Relaxed crystal structures

KLaP2Se6 (P21/c), relaxed in r2SCAN+rVV10:
{"group": "P2_1/c", "cell": {"a": 12.363, "b": 7.806, "c": 11.914, "beta": 109.86}, "sites": [["K", "4e", 0.1293, 0.0902, 0.3753], ["La", "4e", 0.3485, 0.6039, 0.5948], ["P", "4e", 0.2059, 0.6164, 0.265], ["P", "4e", 0.3216, 0.0988, 0.7531], ["Se", "4e", 0.1041, 0.5173, 0.3664], ["Se", "4e", 0.1234, 0.7087, 0.0825], ["Se", "4e", 0.2095, 0.2104, 0.1382], ["Se", "4e", 0.3259, 0.6865, 0.8635], ["Se", "4e", 0.4083, 0.1931, 0.9355], ["Se", "4e", 0.4463, 0.5234, 0.1822]]}

KLaP2S6 (P21/c), relaxed in r2SCAN+rVV10:
{"group": "P2_1/c", "cell": {"a": 11.92, "b": 7.527, "c": 11.392, "beta": 109.99}, "sites": [["K", "4e", 0.1309, 0.0942, 0.376], ["La", "4e", 0.349, 0.6073, 0.596], ["P", "4e", 0.2058, 0.6183, 0.2647], ["P", "4e", 0.3255, 0.1025, 0.7532], ["S", "4e", 0.1091, 0.524, 0.3637], ["S", "4e", 0.1246, 0.7022, 0.0879], ["S", "4e", 0.219, 0.2114, 0.143], ["S", "4e", 0.3226, 0.6921, 0.8599], ["S", "4e", 0.4084, 0.187, 0.9316], ["S", "4e", 0.4436, 0.5143, 0.1827]]}

CsScP2Se6 (P312), relaxed in r2SCAN+rVV10:
{"group": "P312", "cell": {"a": 6.632, "c": 8.671}, "sites": [["Cs", "1f", "2/3", "1/3", 0.5], ["Sc", "1c", "1/3", "2/3", 0], ["P", "2g", 0, 0, 0.1291], ["Se", "6l", 0.2868, 0.9473, 0.2025]]}

AgScP2Se6 (P-31c), relaxed in r2SCAN+rVV10:
{"group": "P-31c", "cell": {"a": 6.465, "c": 13.42}, "sites": [["Ag", "2d", "2/3", "1/3", 0.25], ["Sc", "2a", 0, 0, 0.25], ["P", "4f", "1/3", "2/3", 0.1668], ["Se", "12i", 0.3096, 0.3308, 0.1194]]}

CsSbP2S6 (P3), relaxed in r2SCAN+rVV10:
{"group": "P3", "cell": {"a": 6.398, "c": 8.676}, "sites": [["Cs", "1c", "2/3", "1/3", 0.5], ["Sb", "1b", "1/3", "2/3", 0.0041], ["P", "1a", 0, 0, 0.1393], ["P", "1a", 0, 0, 0.8815], ["S", "3d", 0.2836, 0.9638, 0.2079], ["S", "3d", -0.0097, 0.6906, 0.8194]]}

AgScP2S6 (P-31c), relaxed in r2SCAN+rVV10:
{"group": "P-31c", "cell": {"a": 6.163, "c": 12.914}, "sites": [["Ag", "2d", "2/3", "1/3", 0.25], ["Sc", "2a", 0, 0, 0.25], ["P", "4f", "1/3", "2/3", 0.1644], ["S", "12i", 0.3079, 0.3383, 0.121]]}

CsScP2Se6 (P213), relaxed in r2SCAN+rVV10:
{"group": "P2_13", "cell": {"a": 10.663}, "sites": [["Cs", "4a", 0.3671, 0.3671, 0.3671], ["Sc", "4a", 0.1196, 0.1196, 0.1196], ["P", "4a", 0.5707, 0.5707, 0.5707], ["P", "4a", 0.6892, 0.6892, 0.6892], ["Se", "12b", 0.3767, 0.1129, 0.1236], ["Se", "12b", 0.8632, 0.12, 0.1335]]}

CsScP2Se6 (P312), relaxed in r2SCAN:
{"group": "P312", "cell": {"a": 6.673, "c": 8.845}, "sites": [["Cs", "1f", "2/3", "1/3", 0.5], ["Sc", "1c", "1/3", "2/3", 0], ["P", "2g", 0, 0, 0.1268], ["Se", "6l", 0.2844, 0.9461, 0.1987]]}

CsScP2Se6 (Cm), relaxed in r2SCAN+rVV10:
{"group": "Cm", "cell": {"a": 13.906, "b": 7.445, "c": 6.414, "beta": 94.96}, "sites": [["Cs", "2a", 0.34, 0, 0.26], ["Sc", "2a", -0.0078, 0, 0.5438], ["P", "2a", 0.0627, 0, 0.102], ["P", "2a", 0.9079, 0, 0.9731], ["Se", "4b", 0.08, 0.2377, 0.3035], ["Se", "4b", 0.8969, 0.2397, 0.7765], ["Se", "2a", 0.8284, 0, 0.2508], ["Se", "2a", 0.1476, 0, 0.8327]]}

CsYP2Se6 (P312), relaxed in r2SCAN+rVV10:
{"group": "P312", "cell": {"a": 6.849, "c": 8.58}, "sites": [["Cs", "1f", "2/3", "1/3", 0.5], ["Y", "1c", "1/3", "2/3", 0], ["P", "2g", 0, 0, 0.1326], ["Se", "6l", 0.2776, 0.9531, 0.211]]}

CsScP2Se6 (P212121), relaxed in r2SCAN+rVV10:
{"group": "P2_12_12_1", "cell": {"a": 6.678, "b": 7.325, "c": 22.312}, "sites": [["Cs", "4a", 0.0989, 0.0442, 0.4902], ["Sc", "4a", 0.2205, 0.2102, 0.2504], ["P", "4a", 0.1705, 0.4691, 0.3828], ["P", "4a", 0.1884, 0.3042, 0.8309], ["Se", "4a", 0.0672, 0.9001, 0.3245], ["Se", "4a", 0.0742, 0.8915, 0.1793], ["Se", "4a", 0.0956, 0.717, 0.6319], ["Se", "4a", 0.1125, 0.748, 0.8722], ["Se", "4a", 0.0985, 0.5595, 0.4715], ["Se", "4a", 0.115, 0.4369, 0.7438]]}

CsScP2S6 (P312), relaxed in r2SCAN+rVV10:
{"group": "P312", "cell": {"a": 6.301, "c": 8.42}, "sites": [["Cs", "1f", "2/3", "1/3", 0.5], ["Sc", "1c", "1/3", "2/3", 0], ["P", "2g", 0, 0, 0.1314], ["S", "6l", 0.2808, 0.9499, 0.1986]]}
